Relaxed structures: Li2TeI6

Sheets with different numbers of (0001) layers were taken from layered Li2TeI6, stacked as in the bulk. Indices refer to the conventional cell of the ordered crystal (R-3). Each sheet stands free in vacuum, and its atoms and in-plane lattice relaxed.

Li2TeI6 (R-3), relaxed in r2SCAN+rVV10+SOC (our DFT code):
{"group": "R-3", "cell": {"a": 7.289, "c": 20.436}, "sites": [["I", "18f", 0.0011, 0.3366, 0.2496], ["Li", "6c", 0, 0, 0.3326], ["Te", "3a", 0, 0, 0]]}

A sheet of Li2TeI6 (R-3), 1 layer, relaxed in HSE06+D3 (VASP):
9
Lattice="7.2976 0 0 -3.6488 6.3199 0 0 0 16.4657" pbc="T T F"
I 4.902 0 6.539
I 1.198 2.075 6.539
I -2.451 4.245 6.539
Te 0 0 8.233
Li 3.649 2.107 8.233
Li 0 4.213 8.233
I 2.396 0 9.927
I -1.198 2.075 9.927
I 2.451 4.245 9.927

A sheet of Li2TeI6 (R-3), 1 layer, relaxed in rVV10 (our DFT code):
9
Lattice="7.313 0 0 -3.6565 6.3332 0 0 0 16.4657" pbc="T T F"
I 4.855 0 6.494
I 1.229 2.128 6.494
I -2.428 4.205 6.494
Te 0 0 8.233
Li 3.656 2.111 8.233
Li 0 4.222 8.233
I 2.458 0 9.971
I -1.229 2.128 9.971
I 2.428 4.205 9.971

A sheet of Li2TeI6 (R-3), 1 layer, relaxed in r2SCAN+D3(BJ) (our DFT code):
9
Lattice="7.2978 0 0 -3.6489 6.3201 0 0 0 16.4657" pbc="T T F"
I 4.882 0 6.524
I 1.208 2.092 6.524
I -2.441 4.228 6.524
Te 0 0 8.233
Li 3.649 2.107 8.233
Li 0 4.213 8.233
I 2.416 0 9.942
I -1.208 2.092 9.942
I 2.441 4.228 9.942

A sheet of Li2TeI6 (R-3), 1 layer, relaxed in r2SCAN+rVV10+SOC (our DFT code):
9
Lattice="7.2878 0 0 -3.6439 6.3114 0 0 0 16.4657" pbc="T T F"
I 4.866 0 6.522
I 1.211 2.097 6.522
I -2.433 4.214 6.522
Te 0 0 8.233
Li 3.644 2.104 8.233
Li 0 4.208 8.233
I 2.422 0 9.944
I -1.211 2.097 9.944
I 2.433 4.214 9.944

A sheet of Li2TeI6 (R-3), 2 layers, relaxed in HSE06+D3 (VASP):
18
Lattice="7.2962 0 0 -3.6481 6.3187 0 0 0 23.2076" pbc="T T F"
I 4.897 0.005 6.432
I 1.204 2.075 6.432
I 4.843 4.238 6.432
Te 0 0 8.112
Li 0 4.212 8.142
Li 3.648 2.106 8.152
I -1.19 2.08 9.81
I 2.442 4.248 9.81
I -1.252 6.31 9.81
I 4.838 0.027 13.398
I 1.252 2.115 13.398
I 4.854 4.177 13.398
Li 0 0 15.056
Te 3.648 2.106 15.095
Li 0 4.212 15.065
I 2.444 0.031 16.776
I 6.047 2.101 16.776
I 2.453 4.186 16.776

A sheet of Li2TeI6 (R-3), 2 layers, relaxed in rVV10 (our DFT code):
18
Lattice="7.3226 0 0 -3.6613 6.3415 0 0 0 23.2076" pbc="T T F"
I 4.857 0.008 6.48
I 1.24 2.131 6.48
I 4.887 4.202 6.48
Te 0 0 8.215
Li 3.661 2.114 8.212
Li 0 4.228 8.195
I -1.214 2.14 9.954
I 2.415 4.22 9.954
I -1.201 6.323 9.954
I 1.201 2.132 13.254
I -2.415 4.236 13.254
I 1.214 6.315 13.254
Li 0 0 14.996
Te 3.661 2.114 14.993
Li 0 4.228 15.012
I -1.195 2.105 16.727
I 2.436 4.254 16.727
I -1.24 6.324 16.727

A sheet of Li2TeI6 (R-3), 2 layers, relaxed in r2SCAN+D3(BJ) (our DFT code):
18
Lattice="7.2926 0 0 -3.6463 6.3156 0 0 0 23.2076" pbc="T T F"
I 4.874 0.007 6.465
I 1.215 2.092 6.465
I 4.85 4.217 6.465
Te 0 0 8.169
Li 3.646 2.105 8.182
Li 0 4.21 8.168
I -1.195 2.098 9.88
I 2.427 4.232 9.88
I -1.232 6.302 9.88
I 4.842 0.007 13.327
I 1.232 2.119 13.327
I 4.865 4.189 13.327
Li 0 0 15.026
Te 3.646 2.105 15.039
Li 0 4.21 15.039
I 2.431 0.014 16.743
I 6.065 2.099 16.743
I 2.442 4.203 16.743

A sheet of Li2TeI6 (R-3), 2 layers, relaxed in r2SCAN+rVV10+SOC (our DFT code):
18
Lattice="7.2874 0 0 -3.6437 6.3111 0 0 0 23.2076" pbc="T T F"
I 4.861 0.007 6.474
I 1.219 2.098 6.474
I 4.851 4.207 6.474
Te 0 0 8.184
Li 3.644 2.104 8.185
Li 0 4.207 8.171
I -1.198 2.104 9.898
I 2.42 4.221 9.898
I -1.222 6.296 9.898
I 4.842 -0.001 13.31
I 1.222 2.118 13.31
I -2.42 4.193 13.31
Li 0 0 15.023
Te 3.644 2.104 15.023
Li 0 4.207 15.037
I 2.425 0.006 16.733
I 6.07 2.097 16.733
I 2.437 4.208 16.733
